Relaxed structures from a DFT study of gaseous Sn(NEtMe)2; name: bis(ethylmethylamido)tin

They can include metastable forms and fragments. An ion may have rearranged or come apart. Learned potentials proposed many of the starting structures.

The neutral form of Sn(NEtMe)2 (6 C, 16 H, 2 N and 1 Sn atoms, singlet), relaxed in ωB97X-D3(BJ):
25
pbc="F F F"
Sn -0.032 1.508 -0.796
C -3.751 0.268 0.207
C -2.656 1.242 0.648
N -1.309 0.699 0.56
C -1.007 -0.295 1.57
H -3.589 -0.047 -0.836
H -3.762 -0.636 0.835
H -4.747 0.736 0.279
H -2.861 1.575 1.686
H -2.711 2.148 0.016
H 0.077 -0.477 1.616
H -1.327 0.059 2.57
H -1.502 -1.269 1.394
C 3.739 0.091 -0.375
C 2.634 0.263 -1.419
N 1.297 -0.023 -0.923
C 1.04 -1.431 -0.696
H 3.784 -0.945 -0.003
H 3.559 0.751 0.489
H 4.726 0.336 -0.801
H 2.655 1.305 -1.79
H 2.856 -0.381 -2.294
H 1.371 -2.03 -1.567
H -0.038 -1.607 -0.565
H 1.556 -1.838 0.195

The cation of Sn(NEtMe)2 (6 C, 16 H, 2 N and 1 Sn atoms, charge +1, doublet), relaxed in ωB97X-D3(BJ):
25
pbc="F F F"
Sn -0.019 -2.065 0.143
C 2.633 -0.491 -1.045
C 2.463 0.084 0.352
N 1.261 -0.386 1.001
C 0.965 0.178 2.292
H 3.54 -0.086 -1.516
H 2.748 -1.588 -1.018
H 1.779 -0.23 -1.691
H 3.319 -0.176 1.006
H 2.432 1.191 0.339
H 0.109 -0.33 2.758
H 0.72 1.249 2.173
H 1.844 0.115 2.958
C -2.115 1.388 0.284
C -1.169 0.712 -0.707
N -1.248 -0.75 -0.688
C -2.43 -1.285 -1.369
H -1.896 1.072 1.316
H -2.011 2.483 0.227
H -3.167 1.146 0.073
H -1.387 1.06 -1.732
H -0.132 1.016 -0.496
H -2.433 -2.388 -1.338
H -3.363 -0.94 -0.895
H -2.443 -0.977 -2.428

The anion of Sn(NEtMe)2 (6 C, 16 H, 2 N and 1 Sn atoms, charge -1, doublet), relaxed in ωB97X-D3(BJ):
25
pbc="F F F"
Sn 0.056 1.798 -0.563
C -3.816 -0.188 -0.445
C -2.838 0.933 -0.064
N -1.478 0.493 0.121
C -1.28 -0.235 1.35
H -3.482 -0.677 -1.376
H -3.87 -0.96 0.34
H -4.837 0.205 -0.6
H -3.236 1.446 0.849
H -2.855 1.691 -0.87
H -0.205 -0.43 1.493
H -1.641 0.326 2.248
H -1.797 -1.22 1.363
C 3.804 -0.125 0.544
C 2.887 0.64 -0.422
N 1.501 0.25 -0.352
C 1.242 -1.033 -0.958
H 3.802 -1.207 0.33
H 3.459 0.014 1.581
H 4.849 0.228 0.47
H 2.961 1.718 -0.183
H 3.298 0.526 -1.457
H 1.619 -1.099 -2.009
H 0.156 -1.214 -0.985
H 1.703 -1.88 -0.403
